MgGa2TeSe3 (P1)

MgGa2TeSe3 was modelled from MgGa2Te4 (I-4; itself a constructed crystal) by replacing 75% of the Te by Se in an ordered pattern.

PBEsol: plane-wave DFT (our DFT code), gave the structure
HSE06: hybrid DFT (VASP), at the PBEsol geometry
r2SCAN: meta-GGA DFT (our DFT code), relaxed for itself
MS1: meta-GGA DFT (VASP), relaxed for itself

Computing times, on virtual CPUs of a shared AMD EPYC server
Method | k-points | One run
PBEsol (our DFT code) | 6×6×6 | 92 s on 1 CPU
r2SCAN (our DFT code) | 6×6×6 | 1.8 min on 1 CPU
MS1 (VASP) | 6×6×6 | not given
HSE06 (VASP) | 3×3×3 | not given
RS-DDH (VASP) | 3×3×3 | not given
One run is the wall time to compute the 7-atom cell from scratch, at fixed geometry with those k-points, plus any analysis of its bands, orbitals and charges, which differs between methods. One run of RS-DDH (VASP) leaves out the run for its permittivity.

Spin-orbit coupling is left out of the properties listed below, though the crystal holds Te. MS1 is a meta-GGA “made simple”, with one fitted parameter. MS1 typically makes a semiconductor's gap 0.6 eV too narrow.

The crystal is triclinic (P1). Its primitive cell in extended XYZ format, in Å:
7
Lattice="-2.9758 2.8704 5.5198 2.8534 -2.8385 5.4397 3.0367 2.8995 -5.5032" pbc="T T T"
Mg 0.056 0.083 0.075
Ga 2.928 2.871 -0.017
Ga 2.966 -0.011 2.671
Se 1.316 -1.317 6.966
Se 1.625 1.434 -1.479
Se 1.575 4.228 1.48
Te 1.253 1.528 3.901

Mg has 3 Se at 2.59 and 1 Te at 2.80 Å; Ga has 3 Se at 2.42 to 2.43 and 1 Te at 2.61 Å.

Property | PBEsol | HSE06 | r2SCAN | MS1
Band gap (eV) | 1.62 | 2.59 | 2.19 | 2.08
Formation energy (eV/atom) | −0.673 | n/a | −0.844 | n/a
Volume per atom (Å³) | 26.60 | n/a | 27.37 | 27.83
Mean static permittivity | 10.5 | n/a | 9.2 | n/a
Bulk modulus (GPa) | 34 | n/a | 36 | n/a
Harmonic-mean electron mass (m_e) | n/a | n/a | 0.209 | 0.212

In PBEsol the gap is direct; the valence edge is mainly Se p and Te p; the conduction edge is mainly Ga s, Mg s and Se p.

At 0 K, PBEsol finds no imaginary vibration at the zone centre. Its PBEsol energy of mixing from MgGa2Te4 and MgGa2Se4 in the I-4 structure is +8 meV/atom.